Relaxed point defects in Sn2NaCu3O6 (C2/m)

Each is one defect in a periodic cell, named by the atoms that it adds and removes. Nearby atoms may have rearranged, and its site needn't be the most stable one. Unless it was free, the lattice is the bulk crystal's, which may come from another functional.

One Sn vacancy (Cu15Na5O30Sn9, charge -4), loosely relaxed in r2SCAN:
59
Lattice="7.4976 0 -5.8649 0 9.7084 0 6.4886 4.8542 5.7817" pbc="T T T"
O 6.502 6.544 -4.813
O 6.308 3.295 -4.668
O 6.646 9.444 -4.665
Cu 9.406 4.874 -2.961
Cu 6.544 6.653 -2.98
Cu 9.354 7.846 -2.954
Cu 6.403 3.161 -2.914
Cu 6.494 9.511 -2.907
Cu 9.534 11.612 -2.922
O 11.893 6.657 -1.28
O 11.853 9.729 -1.181
O 12.171 12.722 -1.172
O 3.873 1.773 -1.117
O 6.635 3.055 -1.1
O 3.624 4.883 -1.096
O 9.123 4.856 -1.144
O 6.596 6.637 -1.136
O 3.809 7.95 -1.109
O 9.32 7.98 -1.115
O 6.337 9.705 -1.083
O 9.399 11.493 -1.1
Sn 8.408 3.241 -0.057
Na 11.319 4.919 -0.084
Sn 2.776 6.452 -0.056
Sn 8.393 6.483 -0.075
Sn 11.23 8.059 -0.069
Sn 2.751 3.206 -0.025
Na 5.605 4.861 -0.045
Sn 5.574 8.098 -0.037
Na 8.375 9.715 -0.044
Na 2.66 9.771 -0.02
Sn 5.589 11.335 -0.018
Sn 11.204 11.305 -0.039
O 4.66 3.125 1.021
O 7.647 4.851 0.988
O 4.581 6.641 1.004
O 10.11 6.627 1.023
O 7.343 7.905 1.01
O 10.357 9.738 1.005
O 7.385 11.494 1.042
O 10.173 12.805 1.013
O 2.129 4.877 1.089
O 1.81 7.872 1.077
O 4.859 9.711 1.051
O 2.095 1.798 1.184
Cu 7.488 4.66 2.812
Cu 10.237 6.664 2.844
Cu 4.449 6.761 2.826
Cu 7.573 8.006 2.824
Cu 10.237 9.714 2.846
Cu 10.235 12.813 2.843
Cu 4.628 2.988 2.859
Cu 4.576 9.73 2.869
Cu 7.437 11.512 2.887
O 7.673 8.153 4.578
O 7.326 14.302 4.57
O 7.479 11.399 4.719
Na 6.487 9.557 5.779
Sn 6.485 12.991 5.776

One Sn vacancy (Cu15Na5O30Sn9, charge -3, atomic moments summing to 1 μB), loosely relaxed in r2SCAN:
59
Lattice="7.4976 0 -5.8649 0 9.7084 0 6.4886 4.8542 5.7817" pbc="T T T"
O 6.505 6.546 -4.809
O 6.304 3.288 -4.663
O 6.656 9.444 -4.66
Cu 9.418 4.876 -2.964
Cu 6.549 6.661 -2.98
Cu 9.365 7.845 -2.956
Cu 6.394 3.141 -2.915
Cu 6.494 9.5 -2.906
Cu 9.561 11.623 -2.93
O 11.901 6.668 -1.279
O 11.847 9.729 -1.18
O 12.169 12.72 -1.173
O 3.876 1.778 -1.12
O 6.636 3.048 -1.104
O 3.627 4.882 -1.1
O 9.125 4.855 -1.15
O 6.599 6.641 -1.138
O 3.811 7.946 -1.11
O 9.327 7.975 -1.121
O 6.334 9.703 -1.084
O 9.407 11.499 -1.11
Sn 8.411 3.242 -0.057
Na 11.323 4.921 -0.076
Sn 2.773 6.452 -0.064
Sn 8.392 6.479 -0.075
Sn 11.226 8.065 -0.062
Sn 2.756 3.212 -0.032
Na 5.606 4.863 -0.039
Sn 5.573 8.099 -0.036
Na 8.375 9.717 -0.049
Na 2.655 9.777 -0.028
Sn 5.588 11.329 -0.016
Sn 11.206 11.307 -0.032
O 4.654 3.12 1.026
O 7.65 4.849 0.989
O 4.572 6.646 1.014
O 10.109 6.634 1.025
O 7.343 7.901 1.012
O 10.357 9.737 1.007
O 7.382 11.498 1.043
O 10.172 12.801 1.017
O 2.134 4.877 1.089
O 1.814 7.872 1.079
O 4.852 9.709 1.057
O 2.083 1.812 1.182
Cu 7.491 4.648 2.811
Cu 10.237 6.675 2.843
Cu 4.419 6.774 2.834
Cu 7.58 7.992 2.825
Cu 10.24 9.71 2.845
Cu 10.235 12.808 2.844
Cu 4.619 2.986 2.861
Cu 4.56 9.732 2.871
Cu 7.432 11.52 2.886
O 7.677 8.146 4.572
O 7.317 14.301 4.564
O 7.477 11.401 4.716
Na 6.487 9.551 5.78
Sn 6.486 12.991 5.776

One interstitial O atom (Cu15Na5O31Sn10, charge -2), loosely relaxed in r2SCAN:
61
Lattice="7.4976 0 -5.8649 0 9.7084 0 6.4886 4.8542 5.7817" pbc="T T T"
Na 7.499 4.835 -5.759
Sn 7.514 8.052 -5.836
O 6.498 2.979 -4.903
O 6.793 9.737 -4.888
O 6.438 6.619 -4.779
Cu 6.58 2.89 -3.07
Cu 6.558 9.787 -3.056
Cu 9.237 11.508 -3.079
Cu 6.516 6.663 -2.956
Cu 9.501 4.963 -2.941
Cu 9.452 7.738 -2.94
O 6.607 3.035 -1.221
O 3.804 7.947 -1.152
O 6.284 9.712 -1.215
O 11.91 9.68 -1.167
O 9.403 11.495 -1.236
O 12.211 12.749 -1.157
O 3.802 1.77 -1.076
O 3.591 4.851 -1.112
O 9.14 4.873 -1.142
O 6.591 6.606 -1.134
O 11.914 6.561 -1.128
O 9.364 7.923 -1.112
Sn 8.382 3.228 -0.134
Sn 2.8 6.461 -0.076
Sn 5.589 8.09 -0.076
Na 8.374 9.721 -0.138
Sn 5.598 11.318 -0.078
Sn 11.172 11.297 -0.121
Sn 2.794 3.251 0.002
Na 11.171 4.829 0.036
Na 5.594 4.851 0.001
Sn 8.361 6.469 -0.03
Sn 11.157 8.064 -0.043
Na 2.807 9.684 0.119
O 7.381 8.003 0.94
O 1.701 1.786 0.952
O 4.601 3.052 1.043
O 7.664 4.793 0.978
O 4.54 6.676 0.99
O 4.906 9.71 1.037
O 10.42 9.71 0.991
O 7.373 11.494 0.974
O 10.136 12.722 0.964
O 2.144 4.876 1.1
O 10.099 6.644 1.072
O 1.778 7.822 1.103
Cu 7.522 8.083 2.82
Cu 10.093 9.663 2.819
Cu 7.453 11.557 2.839
Cu 10.124 12.747 2.804
Cu 4.698 3.022 2.875
Cu 7.48 4.688 2.853
Cu 4.495 6.654 2.864
Cu 10.176 6.696 2.887
Cu 4.693 9.671 2.874
O 6.472 6.393 3.223
O 7.596 8.179 4.698
O 7.487 11.414 4.696
O 7.436 14.31 4.737
Sn 6.484 6.438 5.308

One interstitial O atom (Cu15Na5O31Sn10, charge -1, atomic moments summing to 1 μB), loosely relaxed in r2SCAN:
61
Lattice="7.4976 0 -5.8649 0 9.7084 0 6.4886 4.8542 5.7817" pbc="T T T"
Na 7.498 4.834 -5.78
Sn 7.511 8.056 -5.841
O 6.496 2.981 -4.895
O 6.794 9.737 -4.886
O 6.449 6.621 -4.783
Cu 6.591 2.901 -3.059
Cu 6.556 9.79 -3.052
Cu 9.243 11.513 -3.067
Cu 9.439 4.92 -2.957
Cu 6.518 6.655 -2.959
Cu 9.404 7.775 -2.952
O 6.618 3.034 -1.21
O 9.133 4.87 -1.15
O 6.291 9.714 -1.212
O 11.906 9.683 -1.169
O 9.41 11.502 -1.226
O 12.218 12.756 -1.164
O 3.807 1.773 -1.085
O 3.574 4.844 -1.115
O 6.595 6.611 -1.135
O 11.934 6.569 -1.133
O 3.811 7.937 -1.144
O 9.378 7.92 -1.13
Sn 8.388 3.23 -0.124
Sn 2.802 6.457 -0.078
Sn 5.597 8.097 -0.077
Na 8.38 9.724 -0.144
Sn 5.6 11.317 -0.079
Sn 11.178 11.309 -0.118
Sn 2.793 3.241 -0.001
Na 5.593 4.846 -0.02
Na 11.167 4.83 0.03
Sn 8.368 6.469 -0.043
Sn 11.158 8.076 -0.036
Na 2.818 9.687 0.108
O 7.389 7.992 0.947
O 1.703 1.783 0.965
O 4.596 3.048 1.042
O 7.669 4.806 0.992
O 4.544 6.676 1.008
O 4.913 9.709 1.046
O 10.43 9.717 0.996
O 7.374 11.501 0.989
O 10.141 12.728 0.976
O 2.135 4.873 1.093
O 10.106 6.651 1.062
O 1.785 7.831 1.095
Cu 7.507 8.021 2.82
Cu 10.148 9.678 2.824
Cu 7.454 11.528 2.838
Cu 10.172 12.733 2.811
Cu 4.676 3.004 2.871
Cu 7.455 4.729 2.86
Cu 4.503 6.647 2.878
Cu 10.199 6.694 2.877
Cu 4.682 9.702 2.876
O 6.384 6.363 3.189
O 7.58 8.119 4.686
O 7.496 11.436 4.682
O 7.42 14.352 4.732
Sn 6.476 6.439 5.377

O in place of one Na atom (Cu15Na4O31Sn10, charge -1), loosely relaxed in r2SCAN:
60
Lattice="7.4976 0 -5.8649 0 9.7084 0 6.4886 4.8542 5.7817" pbc="T T T"
O 6.401 2.941 -4.789
O 6.456 6.708 -4.77
O 6.818 9.699 -4.801
Cu 6.437 3.046 -2.957
Cu 9.322 4.992 -2.965
Cu 6.55 6.722 -2.957
Cu 9.341 7.859 -2.996
Cu 6.552 9.694 -2.98
Cu 9.383 11.432 -3.011
Cu 3.799 1.939 -2.936
Cu 3.809 4.805 -2.94
O 8.319 3.386 -2.702
O 12.186 6.629 -1.215
O 3.806 7.902 -1.203
O 9.393 7.959 -1.159
O 6.29 9.731 -1.156
O 11.881 9.712 -1.218
O 9.464 11.331 -1.157
O 12.183 12.782 -1.169
O 3.781 1.809 -1.116
O 6.39 3.137 -1.118
O 3.515 4.837 -1.134
O 9.285 5.046 -1.115
O 6.615 6.647 -1.131
Sn 8.385 3.261 -0.393
Sn 2.749 6.463 -0.101
Sn 5.559 8.103 -0.1
Sn 11.215 8.115 -0.131
Na 2.763 9.693 -0.142
Sn 11.215 11.301 -0.069
Sn 2.724 3.259 -0.024
Na 5.552 4.878 0.043
Na 11.213 4.873 0.032
Sn 8.389 6.518 -0.023
Na 8.389 9.724 -0.008
Sn 5.545 11.346 -0.027
O 7.679 4.83 0.932
O 7.374 11.562 0.906
O 10.096 12.768 0.902
O 1.787 1.718 0.993
O 4.527 6.691 0.998
O 10.158 6.726 1.029
O 1.767 7.907 1.031
O 7.323 7.961 1.015
O 4.817 9.706 1.008
O 10.509 9.691 1.028
O 4.499 3.055 1.066
O 2.136 4.902 1.075
Cu 7.485 11.67 2.734
Cu 10.145 12.737 2.737
Cu 7.43 4.774 2.767
Cu 4.575 6.691 2.828
Cu 7.396 7.909 2.838
Cu 4.546 9.728 2.831
Cu 4.616 3.017 2.878
O 7.159 4.842 4.602
O 7.501 7.889 4.647
O 7.54 11.597 4.564
Sn 6.479 6.475 5.726
Sn 6.478 12.92 5.727

O in place of one Na atom (Cu15Na4O31Sn10, charge -3), loosely relaxed in r2SCAN:
60
Lattice="7.4976 0 -5.8649 0 9.7084 0 6.4886 4.8542 5.7817" pbc="T T T"
O 6.388 2.953 -4.801
O 6.478 6.706 -4.775
O 6.805 9.696 -4.808
Cu 6.376 3.094 -2.951
Cu 9.343 4.996 -2.991
Cu 6.592 6.689 -2.958
Cu 9.35 7.851 -2.998
Cu 6.57 9.726 -2.979
Cu 9.464 11.326 -3.015
Cu 3.822 1.962 -2.925
Cu 3.892 4.741 -2.924
O 8.347 3.28 -2.599
O 12.186 6.613 -1.218
O 3.801 7.917 -1.215
O 6.292 9.738 -1.155
O 11.946 9.699 -1.195
O 12.188 12.787 -1.152
O 3.746 1.798 -1.096
O 6.299 3.184 -1.081
O 3.527 4.839 -1.13
O 9.315 5.094 -1.104
O 6.606 6.653 -1.126
O 9.39 7.99 -1.142
O 9.523 11.236 -1.141
Sn 8.39 3.25 -0.526
Sn 2.741 6.467 -0.113
Sn 5.561 8.117 -0.105
Sn 11.215 8.112 -0.133
Na 2.76 9.698 -0.123
Sn 11.224 11.285 -0.061
Sn 2.709 3.264 -0.013
Na 11.198 4.876 0.044
Sn 8.402 6.511 -0.029
Na 8.394 9.722 0.017
Sn 5.533 11.368 -0.035
Na 5.549 4.886 0.094
O 7.686 4.829 0.93
O 7.381 11.565 0.877
O 10.093 12.763 0.887
O 1.782 1.71 0.976
O 2.102 4.92 1.028
O 4.52 6.708 0.985
O 10.157 6.734 1.036
O 1.771 7.926 1.004
O 7.319 7.958 1.013
O 4.815 9.715 1.003
O 10.519 9.682 1.038
O 4.47 3.058 1.086
Cu 7.496 11.695 2.702
Cu 10.134 12.759 2.721
Cu 7.445 4.79 2.762
Cu 4.525 6.674 2.823
Cu 7.391 7.888 2.836
Cu 4.485 9.752 2.832
Cu 4.547 3.007 2.899
O 7.539 11.614 4.534
O 7.159 4.855 4.601
O 7.487 7.898 4.645
Sn 6.469 6.49 5.746
Sn 6.485 12.93 5.721

O in place of one Cu atom (Cu14Na5O31Sn10, charge -1), loosely relaxed in r2SCAN:
60
Lattice="7.4976 0 -5.8649 0 9.7084 0 6.4886 4.8542 5.7817" pbc="T T T"
Na 7.507 4.847 -5.787
Sn 7.498 8.092 -5.84
O 6.478 3.018 -4.815
O 6.472 6.637 -4.763
O 6.787 9.713 -4.807
O 6.262 2.496 -3.384
Cu 9.369 7.854 -2.974
Cu 9.355 11.513 -2.974
Cu 3.855 1.873 -2.926
Cu 9.418 4.873 -2.941
Cu 6.542 6.686 -2.941
Cu 6.439 10.265 -2.944
O 12.21 6.638 -1.176
O 3.828 1.806 -1.079
O 3.505 4.859 -1.108
O 9.137 4.857 -1.125
O 6.62 6.661 -1.12
O 3.811 7.925 -1.108
O 9.402 7.916 -1.149
O 6.303 9.745 -1.125
O 11.945 9.693 -1.131
O 9.43 11.489 -1.144
O 12.206 12.768 -1.126
O 6.603 3.1 -0.981
Sn 8.361 3.221 -0.055
Sn 5.606 8.132 -0.06
Sn 11.164 8.08 -0.082
Na 8.382 9.709 -0.101
Sn 11.182 11.317 -0.055
Sn 2.801 3.233 -0.012
Na 11.186 4.848 -0.018
Na 5.601 4.859 -0.048
Sn 2.812 6.475 -0.01
Sn 8.389 6.464 -0.042
Na 2.827 9.72 -0.013
Sn 5.626 11.362 0
O 4.597 6.664 1.033
O 10.166 6.654 1.011
O 7.379 7.937 1.028
O 10.451 9.696 1.014
O 10.151 12.762 1.017
O 1.769 1.788 1.057
O 4.543 3.076 1.098
O 2.097 4.861 1.091
O 7.692 4.872 1.055
O 1.797 7.926 1.07
O 4.871 9.72 1.074
O 7.428 11.423 1.099
Cu 10.168 9.709 2.838
Cu 10.199 12.721 2.847
Cu 4.58 3.035 2.918
Cu 7.512 4.853 2.867
Cu 4.639 6.697 2.862
Cu 7.458 7.924 2.862
Cu 4.666 9.694 2.901
Cu 7.493 11.458 2.912
O 7.268 4.818 4.677
O 7.494 7.933 4.702
O 7.499 11.472 4.742
Sn 6.512 6.421 5.735

O in place of one Cu atom (Cu14Na5O31Sn10, charge -3), loosely relaxed in r2SCAN:
60
Lattice="7.4976 0 -5.8649 0 9.7084 0 6.4886 4.8542 5.7817" pbc="T T T"
Sn 7.463 1.68 -5.79
Na 7.492 4.903 -5.835
O 6.47 3.153 -4.857
O 6.502 6.706 -4.816
O 6.824 9.674 -4.795
Cu 6.591 6.835 -2.964
Cu 9.245 7.964 -2.994
Cu 9.443 4.969 -2.93
Cu 3.802 7.905 -2.931
Cu 6.685 9.55 -2.915
Cu 9.368 11.483 -2.909
O 5.444 1.309 -2.594
O 12.18 6.586 -1.166
O 9.432 7.988 -1.164
O 11.911 9.767 -1.241
O 12.22 12.798 -1.223
O 3.52 1.834 -1.072
O 6.701 3.268 -1.128
O 3.507 4.897 -1.097
O 9.21 4.884 -1.115
O 6.625 6.619 -1.118
O 3.855 7.956 -1.097
O 9.427 11.487 -1.094
O 6.672 9.485 -1.025
Sn 5.618 11.333 -0.588
Sn 8.416 6.502 -0.087
Sn 11.228 8.118 -0.082
Sn 11.212 11.357 -0.091
Sn 8.362 3.255 -0.041
Na 5.619 4.852 -0.002
Sn 2.817 6.517 -0.049
Sn 5.651 8.114 0.014
Na 2.798 9.765 0.047
Sn 2.778 3.276 0.061
Na 11.202 4.893 0.078
Na 8.459 9.712 0.174
O 4.896 9.795 0.929
O 4.606 3.041 0.963
O 10.134 6.722 0.975
O 1.786 7.945 1.024
O 10.543 9.753 1.032
O 7.336 11.496 0.977
O 10.185 12.788 1.018
O 2.08 4.945 1.099
O 7.74 4.91 1.064
O 4.58 6.656 1.053
O 7.385 7.841 1.116
O 1.733 1.831 1.152
Cu 4.688 2.967 2.79
Cu 10.095 6.721 2.846
Cu 4.675 9.873 2.773
Cu 7.38 11.513 2.795
Cu 7.575 5.026 2.887
Cu 4.61 6.617 2.882
Cu 7.61 7.811 2.942
Cu 10.22 9.729 2.853
O 7.521 11.537 4.641
O 7.243 4.945 4.694
O 7.471 8.003 4.772
Sn 6.507 13.002 5.707

O in place of one Cu atom (Cu14Na5O31Sn10, charge -2, atomic moments summing to 1 μB), loosely relaxed in r2SCAN:
60
Lattice="7.4976 0 -5.8649 0 9.7084 0 6.4886 4.8542 5.7817" pbc="T T T"
Sn 7.466 1.686 -5.799
Na 7.491 4.907 -5.837
O 6.476 3.146 -4.841
O 6.499 6.724 -4.803
O 6.824 9.692 -4.776
Cu 6.583 6.797 -2.958
Cu 9.307 7.95 -2.982
Cu 9.442 4.951 -2.932
Cu 3.79 7.898 -2.936
Cu 6.668 9.563 -2.901
Cu 9.39 11.501 -2.925
O 5.355 1.185 -2.579
O 6.69 3.214 -1.155
O 12.183 6.595 -1.168
O 9.444 7.977 -1.152
O 11.915 9.774 -1.242
O 12.23 12.808 -1.217
O 3.549 1.845 -1.073
O 3.503 4.902 -1.107
O 9.197 4.88 -1.117
O 6.634 6.628 -1.121
O 3.864 7.96 -1.102
O 9.433 11.493 -1.109
O 6.677 9.503 -1.03
Sn 5.617 11.323 -0.517
Sn 8.356 3.246 -0.054
Sn 8.422 6.495 -0.084
Sn 11.243 8.13 -0.08
Sn 11.213 11.366 -0.097
Na 5.623 4.844 -0.038
Sn 2.816 6.523 -0.049
Sn 5.654 8.107 0.009
Na 2.797 9.767 0.041
Sn 2.782 3.295 0.063
Na 11.2 4.891 0.06
Na 8.472 9.717 0.167
O 4.905 9.791 0.924
O 4.607 3.046 0.965
O 4.585 6.656 1.048
O 10.142 6.733 0.998
O 1.785 7.953 1.04
O 10.552 9.761 1.034
O 7.332 11.495 0.983
O 10.177 12.788 1.015
O 1.742 1.842 1.134
O 2.08 4.95 1.098
O 7.733 4.903 1.061
O 7.396 7.85 1.11
Cu 4.693 2.984 2.795
Cu 10.228 9.769 2.849
Cu 4.666 9.876 2.771
Cu 7.378 11.53 2.803
Cu 7.52 4.979 2.879
Cu 4.616 6.618 2.878
Cu 10.111 6.717 2.861
Cu 7.542 7.839 2.931
O 7.522 11.549 4.648
O 7.234 4.943 4.694
O 7.487 7.998 4.753
Sn 6.507 13.007 5.718

O in place of one Sn atom (Cu15Na5O31Sn9, charge -2, atomic moments summing to 2 μB), loosely relaxed in r2SCAN:
60
Lattice="7.4976 0 -5.8649 0 9.7084 0 6.4886 4.8542 5.7817" pbc="T T T"
Na 7.511 4.671 -5.822
Sn 7.514 8.128 -5.846
O 6.495 6.545 -4.782
O 6.32 3.199 -4.681
O 6.72 9.464 -4.631
Cu 6.526 6.687 -2.954
Cu 3.759 1.826 -2.894
Cu 6.416 3.085 -2.917
Cu 3.699 4.875 -2.895
Cu 9.465 4.912 -2.926
Cu 9.341 7.849 -2.933
Cu 3.728 7.969 -2.904
Cu 6.521 9.506 -2.879
Cu 9.558 11.636 -2.906
O 11.787 6.571 -1.225
O 3.891 1.781 -1.078
O 6.648 3.044 -1.1
O 3.669 4.901 -1.069
O 9.152 4.869 -1.113
O 6.604 6.655 -1.114
O 9.377 7.943 -1.098
O 3.815 7.964 -1.083
O 6.328 9.696 -1.058
O 11.842 9.701 -1.134
O 9.423 11.501 -1.088
O 12.177 12.75 -1.135
Sn 2.765 6.46 -0.073
Na 8.372 9.72 -0.073
Sn 2.804 3.229 0.022
Sn 8.411 3.237 -0.044
Na 5.628 4.866 -0.017
Sn 8.378 6.474 -0.044
Sn 5.574 8.098 0.005
Sn 11.166 8.135 0.049
Sn 5.607 11.331 0.014
Sn 11.209 11.329 -0.02
Na 11.295 4.871 0.119
Na 2.675 9.788 0.061
O 7.662 4.842 1.02
O 4.55 6.642 1.026
O 7.36 7.908 1.044
O 4.686 3.125 1.067
O 2.168 4.9 1.131
O 10.109 6.643 1.061
O 1.816 7.856 1.112
O 4.876 9.712 1.105
O 10.331 9.773 1.054
O 7.4 11.49 1.065
O 10.163 12.795 1.054
O 2.061 1.846 1.208
Cu 7.541 4.597 2.843
Cu 4.1 6.652 2.801
Cu 7.674 8.075 2.841
Cu 4.632 2.992 2.899
Cu 4.559 9.766 2.914
Cu 7.439 11.492 2.908
O 5.614 6.687 4.016
O 7.779 8.245 4.58
O 7.421 14.225 4.592
O 7.459 11.375 4.738

O in place of one Sn atom (Cu15Na5O31Sn9, charge -4), loosely relaxed in r2SCAN:
60
Lattice="7.4976 0 -5.8649 0 9.7084 0 6.4886 4.8542 5.7817" pbc="T T T"
O 6.545 6.58 -4.804
O 6.344 3.528 -4.562
O 6.857 9.467 -4.573
Cu 9.375 4.845 -2.974
Cu 6.619 6.665 -2.978
Cu 3.754 1.819 -2.887
Cu 9.468 7.845 -2.934
Cu 3.768 7.987 -2.906
Cu 9.583 11.636 -2.893
Cu 6.46 3.242 -2.838
Cu 6.619 9.513 -2.832
O 11.344 5.93 -1.574
O 9.011 4.828 -1.168
O 3.904 1.763 -1.07
O 3.649 4.868 -1.097
O 6.671 6.682 -1.142
O 3.855 7.98 -1.086
O 9.453 7.98 -1.086
O 11.867 9.758 -1.147
O 9.443 11.525 -1.072
O 12.229 12.773 -1.122
O 6.661 3.016 -1.048
O 6.368 9.723 -1.031
O 12.382 6.79 -0.893
Na 5.672 4.848 -0.131
Sn 2.827 6.45 -0.073
Sn 8.457 6.483 -0.082
Na 8.417 9.732 -0.078
Sn 2.779 3.207 -0.002
Sn 8.425 3.242 -0.015
Sn 0.068 8.149 0.017
Sn 5.631 8.1 -0.019
Na 2.707 9.773 0.027
Sn 5.608 11.338 0.049
Sn 11.245 11.359 -0.025
Sn 11.256 8.151 0.065
Na 11.422 4.915 0.279
O 4.681 6.573 0.907
O 7.684 4.874 1.018
O 7.417 7.916 1.008
O 10.348 9.81 1.027
O 10.2 12.835 1.049
O 4.692 3.156 1.051
O 2.139 4.881 1.072
O 10.153 6.655 1.067
O 1.891 7.854 1.094
O 4.896 9.693 1.102
O 7.424 11.479 1.077
O 2.139 1.801 1.216
Cu 4.309 6.223 2.624
Cu 7.517 4.688 2.836
Cu 7.67 8.011 2.821
Cu 4.667 3.116 2.9
Cu 10.217 9.741 2.857
Cu 4.561 9.78 2.905
Cu 7.488 11.512 2.908
O 7.716 8.135 4.579
O 7.398 14.31 4.594
O 7.523 11.412 4.73
Na 6.525 9.586 5.721

O in place of one Sn atom (Cu15Na5O31Sn9, charge -1, atomic moments summing to 1 μB), loosely relaxed in r2SCAN:
60
Lattice="7.4976 0 -5.8649 0 9.7084 0 6.4886 4.8542 5.7817" pbc="T T T"
Na 7.493 4.646 -5.858
Sn 7.5 8.099 -5.834
O 6.494 6.533 -4.764
O 6.296 3.212 -4.67
O 6.711 9.444 -4.622
Cu 3.767 1.829 -2.902
Cu 6.369 3.102 -2.909
Cu 3.694 4.842 -2.889
Cu 9.506 4.918 -2.932
Cu 6.528 6.69 -2.941
Cu 9.359 7.831 -2.94
Cu 3.725 7.986 -2.897
Cu 6.485 9.468 -2.88
Cu 9.616 11.627 -2.911
O 11.901 6.593 -1.214
O 3.892 1.778 -1.086
O 6.643 3.038 -1.1
O 3.658 4.883 -1.065
O 9.161 4.87 -1.125
O 6.595 6.649 -1.102
O 9.383 7.931 -1.107
O 3.815 7.95 -1.076
O 6.314 9.682 -1.062
O 11.811 9.712 -1.129
O 9.432 11.509 -1.096
O 12.175 12.737 -1.128
Sn 8.41 3.236 -0.056
Sn 2.768 6.453 -0.066
Na 8.368 9.722 -0.099
Sn 2.819 3.215 0.025
Na 5.624 4.858 0.001
Sn 8.379 6.467 -0.046
Sn 5.567 8.093 0.027
Na 2.656 9.787 0.037
Sn 5.605 11.323 0.013
Sn 11.201 11.328 0.001
Na 11.305 4.874 0.094
Sn 11.152 8.14 0.05
O 7.671 4.833 1.025
O 7.369 7.912 1.035
O 4.682 3.112 1.078
O 2.16 4.884 1.123
O 4.537 6.631 1.056
O 10.112 6.633 1.052
O 1.807 7.851 1.106
O 4.872 9.712 1.113
O 10.309 9.771 1.064
O 7.401 11.491 1.063
O 10.157 12.8 1.061
O 2.051 1.843 1.207
Cu 7.554 4.547 2.844
Cu 4.139 6.577 2.839
Cu 7.719 8.108 2.813
Cu 4.623 2.979 2.908
Cu 4.534 9.779 2.919
Cu 7.442 11.512 2.903
O 5.649 7.041 4.004
O 7.785 8.214 4.556
O 7.352 14.24 4.583
O 7.465 11.377 4.728

O in place of one Sn atom (Cu15Na5O31Sn9, charge -3, atomic moments summing to 1 μB), loosely relaxed in r2SCAN:
60
Lattice="7.4976 0 -5.8649 0 9.7084 0 6.4886 4.8542 5.7817" pbc="T T T"
Sn 7.506 8.116 -5.846
O 6.498 6.524 -4.785
O 6.308 3.215 -4.678
O 6.707 9.438 -4.623
Cu 6.528 6.654 -2.953
Cu 3.754 1.81 -2.899
Cu 6.408 3.102 -2.91
Cu 3.715 4.868 -2.888
Cu 9.492 4.904 -2.925
Cu 9.343 7.842 -2.937
Cu 3.723 7.97 -2.902
Cu 6.526 9.495 -2.868
Cu 9.548 11.606 -2.902
O 11.852 6.604 -1.213
O 3.896 1.763 -1.079
O 6.648 3.043 -1.092
O 3.677 4.886 -1.056
O 9.166 4.869 -1.113
O 6.601 6.637 -1.109
O 9.366 7.946 -1.1
O 3.812 7.954 -1.075
O 6.334 9.684 -1.05
O 11.809 9.711 -1.135
O 9.414 11.495 -1.081
O 12.169 12.747 -1.129
Sn 2.77 6.439 -0.076
Na 8.366 9.714 -0.056
Sn 2.811 3.209 0.023
Sn 8.412 3.233 -0.042
Na 5.628 4.853 -0.005
Sn 8.379 6.47 -0.042
Sn 5.567 8.088 0.004
Na 2.66 9.781 0.029
Sn 5.608 11.32 0.012
Sn 11.202 11.33 -0.009
Na 11.315 4.881 0.098
Sn 11.155 8.138 0.054
O 7.662 4.838 1.012
O 4.55 6.625 1.035
O 7.349 7.898 1.033
O 10.166 12.806 1.05
O 4.69 3.113 1.066
O 2.161 4.883 1.129
O 10.111 6.63 1.05
O 1.821 7.845 1.104
O 4.869 9.701 1.102
O 10.322 9.774 1.057
O 7.4 11.483 1.061
O 2.071 1.822 1.205
Cu 7.53 4.61 2.837
Cu 4.152 6.609 2.823
Cu 7.656 8.054 2.831
Cu 4.644 2.994 2.902
Cu 4.542 9.765 2.912
Cu 7.445 11.493 2.908
O 5.641 7.102 4.018
O 7.792 8.24 4.573
O 7.363 14.255 4.593
O 7.462 11.37 4.742
Na 6.483 9.505 5.777

Na in place of one O atom (Cu15Na6O29Sn10, charge +1), loosely relaxed in r2SCAN:
60
Lattice="7.4976 0 -5.8649 0 9.7084 0 6.4886 4.8542 5.7817" pbc="T T T"
Sn 7.478 1.645 -5.846
Na 7.498 4.885 -5.741
O 6.452 6.714 -4.81
O 6.768 9.727 -4.763
O 6.461 3.072 -4.737
Cu 9.145 2.192 -2.97
Cu 6.544 6.781 -2.974
Cu 9.107 7.529 -2.965
Cu 3.845 7.837 -2.985
Cu 3.841 1.956 -2.919
Cu 6.514 2.999 -2.892
Cu 9.325 4.902 -2.93
Cu 6.458 9.806 -2.922
O 12.254 12.729 -1.351
O 12.225 6.697 -1.167
O 3.861 7.889 -1.153
O 9.415 7.909 -1.169
O 11.945 9.724 -1.204
O 9.401 11.576 -1.183
O 3.876 1.931 -1.085
O 6.62 3.086 -1.055
O 3.514 4.886 -1.114
O 9.105 4.899 -1.109
O 6.665 6.745 -1.143
O 6.227 9.836 -1.077
Na 2.82 9.758 -0.581
Na 5.626 4.946 -0.212
Sn 11.2 11.367 -0.159
Na 11.208 4.88 -0.146
Sn 11.193 8.134 -0.079
Na 8.38 9.745 -0.146
Sn 2.809 3.279 0.026
Sn 8.403 3.274 -0.016
Sn 2.819 6.507 -0.015
Sn 8.403 6.516 -0.001
Sn 5.616 8.149 -0.044
Sn 5.567 11.435 0.189
O 7.62 4.896 1.035
O 4.602 6.666 1.037
O 10.194 6.693 1.034
O 10.461 9.766 0.971
O 10.224 12.818 0.974
O 1.78 1.776 1.086
O 2.112 4.897 1.12
O 1.771 7.962 1.071
O 7.382 7.979 1.062
O 4.847 9.661 1.136
O 7.489 11.475 1.07
Na 2.845 9.675 2.267
Cu 4.817 12.508 2.558
Cu 7.285 4.907 2.826
Cu 10.217 9.755 2.817
Cu 4.716 6.7 2.866
Cu 7.418 8.009 2.902
Cu 7.455 11.459 2.892
Cu 5.351 9.733 2.984
O 7.145 4.895 4.654
O 7.521 7.962 4.743
O 7.518 11.502 4.718
Sn 6.461 12.978 5.733
